Relaxed structures from a DFT study of these cases:
- B in place of one Cu atom in the top plane of the Cu(100) surface
- B in place of one Cu atom 1.8 Å below the Cu(100) surface
- B in place of one Cu atom 3.6 Å below the Cu(100) surface
- B in place of one Cu atom 5.4 Å below the Cu(100) surface

They can include metastable forms, forms that only their symmetry keeps from distorting, and reference structures, such as a clean host or a free molecule. Many lattices were held, and may come from another functional. Learned potentials proposed many of the starting structures, and made any amorphous part.

A slab (1 B and 62 Cu atoms), relaxed in rev-vdW-DF2 with the first 18 atoms held:
63
Lattice="7.6515 0 0 0 7.6515 0 0 0 24.3" pbc="T T F"
Cu 1.275 1.275 5.5
Cu 3.826 1.275 5.5
Cu 6.376 1.275 5.5
Cu 1.275 3.826 5.5
Cu 3.826 3.826 5.5
Cu 6.376 3.826 5.5
Cu 1.275 6.376 5.5
Cu 3.826 6.376 5.5
Cu 6.376 6.376 5.5
Cu 0 0 7.303
Cu 2.55 0 7.303
Cu 5.101 0 7.303
Cu 0 2.55 7.303
Cu 2.55 2.55 7.303
Cu 5.101 2.55 7.303
Cu 0 5.101 7.303
Cu 2.55 5.101 7.303
Cu 5.101 5.101 7.303
Cu 1.275 1.275 9.106
Cu 3.826 1.275 9.107
Cu 6.376 1.275 9.112
Cu 1.275 3.826 9.107
Cu 3.826 3.826 9.107
Cu 6.376 3.826 9.113
Cu 1.275 6.376 9.112
Cu 3.826 6.376 9.113
Cu 6.376 6.376 9.121
Cu 0.009 0.009 10.921
Cu 2.549 0.01 10.907
Cu 5.091 0.009 10.922
Cu 0.01 2.549 10.906
Cu 2.55 2.549 10.911
Cu 5.091 2.549 10.907
Cu 0.009 5.091 10.922
Cu 2.549 5.091 10.907
Cu 5.091 5.091 10.922
Cu 1.288 1.288 12.744
Cu 3.809 1.288 12.744
Cu 6.375 1.303 12.706
Cu 1.288 3.808 12.743
Cu 3.809 3.809 12.744
Cu 6.375 3.792 12.706
Cu 1.304 6.374 12.706
Cu 3.793 6.374 12.706
Cu 6.375 6.374 12.667
Cu 0.003 0.002 14.432
Cu 5.099 0.001 14.433
Cu 0.003 5.097 14.432
Cu 5.099 5.097 14.433
Cu 2.548 2.549 14.568
Cu 5.148 2.548 14.623
Cu 7.602 2.549 14.626
Cu 2.549 5.147 14.624
Cu 2.549 7.602 14.625
B 6.372 6.375 15.763
Cu 6.377 0.802 16.346
Cu 1.268 1.266 16.301
Cu 3.836 1.267 16.3
Cu 1.268 3.836 16.301
Cu 3.837 3.835 16.299
Cu 6.377 4.294 16.345
Cu 0.796 6.375 16.349
Cu 4.292 6.375 16.344

A slab (1 B and 62 Cu atoms), relaxed in rev-vdW-DF2 with the first 18 atoms held:
63
Lattice="7.6515 0 0 0 7.6515 0 0 0 24.3" pbc="T T F"
Cu 1.275 1.275 5.5
Cu 3.826 1.275 5.5
Cu 6.376 1.275 5.5
Cu 1.275 3.826 5.5
Cu 3.826 3.826 5.5
Cu 6.376 3.826 5.5
Cu 1.275 6.376 5.5
Cu 3.826 6.376 5.5
Cu 6.376 6.376 5.5
Cu 0 0 7.303
Cu 2.55 0 7.303
Cu 5.101 0 7.303
Cu 0 2.55 7.303
Cu 2.55 2.55 7.303
Cu 5.101 2.55 7.303
Cu 0 5.101 7.303
Cu 2.55 5.101 7.303
Cu 5.101 5.101 7.303
Cu 1.267 1.269 9.107
Cu 3.817 1.272 9.115
Cu 6.371 1.281 9.111
Cu 1.271 3.819 9.114
Cu 3.83 3.822 9.114
Cu 6.38 3.834 9.115
Cu 1.281 6.371 9.106
Cu 3.832 6.381 9.114
Cu 6.382 6.385 9.106
Cu 5.107 0.015 10.929
Cu 2.512 2.514 10.922
Cu 7.636 2.545 10.929
Cu 5.086 2.565 10.906
Cu 0.014 5.12 10.926
Cu 2.576 5.076 10.891
Cu 5.138 5.14 10.922
Cu 2.532 7.637 10.926
Cu 0.001 7.651 10.914
Cu 3.736 1.268 12.706
Cu 6.295 1.357 12.726
Cu 1.293 3.768 12.705
Cu 3.831 3.821 12.678
Cu 6.384 3.916 12.706
Cu 1.355 6.296 12.709
Cu 3.883 6.358 12.705
Cu 1.124 1.13 12.874
Cu 6.522 6.528 12.874
Cu 5.034 0.091 14.517
B 7.152 0.5 14.466
Cu 2.498 2.469 14.509
Cu 7.561 2.617 14.517
Cu 5.001 2.65 14.505
Cu 2.661 4.991 14.532
Cu 0.157 5.079 14.527
Cu 5.183 5.154 14.509
Cu 2.573 7.495 14.527
Cu 0.95 0.914 15.957
Cu 6.738 6.702 15.957
Cu 3.601 1.248 16.303
Cu 6.161 1.491 16.29
Cu 1.304 3.621 16.3
Cu 3.859 3.793 16.334
Cu 6.403 4.051 16.303
Cu 4.031 6.348 16.3
Cu 1.51 6.142 16.373

A slab (1 B and 62 Cu atoms), relaxed in rev-vdW-DF2 with the first 18 atoms held:
63
Lattice="7.6515 0 0 0 7.6515 0 0 0 24.3" pbc="T T F"
Cu 1.275 1.275 5.5
Cu 3.826 1.275 5.5
Cu 6.376 1.275 5.5
Cu 1.275 3.826 5.5
Cu 3.826 3.826 5.5
Cu 6.376 3.826 5.5
Cu 1.275 6.376 5.5
Cu 3.826 6.376 5.5
Cu 6.376 6.376 5.5
Cu 0 0 7.303
Cu 2.55 0 7.303
Cu 5.101 0 7.303
Cu 0 2.55 7.303
Cu 2.55 2.55 7.303
Cu 5.101 2.55 7.303
Cu 0 5.101 7.303
Cu 2.55 5.101 7.303
Cu 5.101 5.101 7.303
Cu 1.277 1.277 9.109
Cu 3.824 1.272 9.116
Cu 6.378 1.277 9.108
Cu 1.272 3.824 9.116
Cu 3.824 3.824 9.115
Cu 6.375 3.824 9.115
Cu 1.276 6.378 9.108
Cu 3.824 6.376 9.115
Cu 6.378 6.378 9.106
Cu 0.007 0.007 10.912
Cu 2.545 2.545 10.922
Cu 5.1 2.543 10.916
Cu 7.649 2.551 10.923
Cu 2.543 5.101 10.916
Cu 5.101 5.102 10.909
Cu 7.649 5.107 10.913
Cu 2.551 7.649 10.923
Cu 5.107 7.649 10.914
Cu 1.265 1.265 12.729
Cu 3.841 1.252 12.725
Cu 6.392 1.265 12.721
Cu 1.251 3.842 12.725
Cu 3.812 3.813 12.701
Cu 6.362 3.841 12.718
Cu 1.264 6.392 12.721
Cu 3.841 6.363 12.718
Cu 6.392 6.392 12.705
Cu 2.537 2.537 14.495
Cu 5.078 2.534 14.505
Cu 7.616 2.561 14.473
Cu 2.533 5.078 14.505
Cu 5.07 5.07 14.515
Cu 7.604 5.242 14.536
Cu 2.561 7.616 14.473
Cu 5.242 7.604 14.535
B 7.465 7.465 15.351
Cu 1.19 1.191 16.113
Cu 3.788 1.252 16.232
Cu 1.251 3.789 16.232
Cu 6.343 1.271 16.271
Cu 3.807 3.807 16.273
Cu 6.357 3.782 16.259
Cu 1.27 6.344 16.271
Cu 3.782 6.358 16.259
Cu 6.258 6.259 16.422

A slab (1 B and 62 Cu atoms), relaxed in rev-vdW-DF2 with the first 18 atoms held:
63
Lattice="7.6515 0 0 0 7.6515 0 0 0 24.3" pbc="T T F"
Cu 1.275 1.275 5.5
Cu 3.826 1.275 5.5
Cu 6.376 1.275 5.5
Cu 1.275 3.826 5.5
Cu 3.826 3.826 5.5
Cu 6.376 3.826 5.5
Cu 1.275 6.376 5.5
Cu 3.826 6.376 5.5
Cu 6.376 6.376 5.5
Cu 0 0 7.303
Cu 2.55 0 7.303
Cu 5.101 0 7.303
Cu 0 2.55 7.303
Cu 2.55 2.55 7.303
Cu 5.101 2.55 7.303
Cu 0 5.101 7.303
Cu 2.55 5.101 7.303
Cu 5.101 5.101 7.303
Cu 1.271 1.276 9.094
Cu 3.815 1.272 9.112
Cu 6.384 1.276 9.11
Cu 1.274 3.813 9.111
Cu 3.805 3.805 9.119
Cu 6.372 3.828 9.104
Cu 1.278 6.382 9.112
Cu 3.824 6.376 9.108
Cu 6.394 6.395 9.119
Cu 5.121 0.003 10.898
Cu 5.079 2.544 10.9
Cu 7.634 2.559 10.911
Cu 0.004 5.117 10.9
Cu 2.545 5.074 10.898
Cu 5.101 5.1 10.883
Cu 2.549 7.645 10.925
Cu 0.063 0.067 10.98
Cu 2.476 2.479 10.978
B 1.585 0.959 12.733
Cu 3.8 1.248 12.691
Cu 6.378 1.302 12.681
Cu 1.243 3.815 12.681
Cu 3.817 3.82 12.684
Cu 6.354 3.845 12.681
Cu 3.857 6.342 12.686
Cu 1.298 6.393 12.692
Cu 6.377 6.379 12.685
Cu 0.083 0.078 14.388
Cu 2.465 2.46 14.387
Cu 5.132 0.003 14.476
Cu 5.084 2.546 14.473
Cu 7.634 2.561 14.454
Cu 0.003 5.112 14.474
Cu 2.546 5.062 14.475
Cu 5.103 5.097 14.49
Cu 2.566 7.628 14.473
Cu 3.822 1.258 16.215
Cu 6.391 1.29 16.213
Cu 1.26 3.802 16.213
Cu 3.786 3.775 16.192
Cu 6.36 3.842 16.223
Cu 1.292 6.37 16.216
Cu 3.845 6.356 16.219
Cu 6.426 6.417 16.191
Cu 1.275 1.27 16.252

A slab (1 B and 62 Cu atoms), relaxed in rev-vdW-DF2 with the first 18 atoms held:
63
Lattice="7.6515 0 0 0 7.6515 0 0 0 24.3" pbc="T T F"
Cu 1.275 1.275 5.5
Cu 3.826 1.275 5.5
Cu 6.376 1.275 5.5
Cu 1.275 3.826 5.5
Cu 3.826 3.826 5.5
Cu 6.376 3.826 5.5
Cu 1.275 6.376 5.5
Cu 3.826 6.376 5.5
Cu 6.376 6.376 5.5
Cu 0 0 7.303
Cu 2.55 0 7.303
Cu 5.101 0 7.303
Cu 0 2.55 7.303
Cu 2.55 2.55 7.303
Cu 5.101 2.55 7.303
Cu 0 5.101 7.303
Cu 2.55 5.101 7.303
Cu 5.101 5.101 7.303
Cu 3.806 1.274 9.09
Cu 6.379 1.273 9.125
Cu 1.274 3.812 9.094
Cu 3.825 3.826 9.084
Cu 6.378 3.845 9.09
Cu 1.274 6.377 9.12
Cu 3.84 6.378 9.094
Cu 1.223 1.217 9.162
Cu 6.434 6.429 9.162
Cu 5.127 0.013 10.875
B 7.398 0.255 10.878
Cu 2.552 2.548 10.879
Cu 7.638 2.524 10.875
Cu 5.076 2.575 10.879
Cu 0.021 5.112 10.875
Cu 2.567 5.085 10.879
Cu 5.104 5.099 10.879
Cu 2.539 7.63 10.875
Cu 1.217 1.213 12.588
Cu 6.38 1.272 12.628
Cu 1.273 6.379 12.632
Cu 6.439 6.434 12.588
Cu 3.806 1.27 12.664
Cu 1.27 3.813 12.66
Cu 3.826 3.825 12.677
Cu 6.382 3.846 12.664
Cu 3.839 6.382 12.66
Cu 2.531 2.534 14.441
Cu 5.108 2.543 14.449
Cu 2.548 5.103 14.45
Cu 5.118 5.121 14.441
Cu 5.112 0.004 14.452
Cu 7.648 2.54 14.452
Cu 0.003 5.114 14.453
Cu 0.002 7.65 14.48
Cu 2.538 7.649 14.453
Cu 1.274 1.275 16.218
Cu 3.82 1.276 16.202
Cu 6.37 1.282 16.215
Cu 1.276 3.822 16.202
Cu 3.829 3.823 16.187
Cu 6.376 3.832 16.202
Cu 1.283 6.369 16.218
Cu 3.83 6.376 16.202
Cu 6.376 6.377 16.217
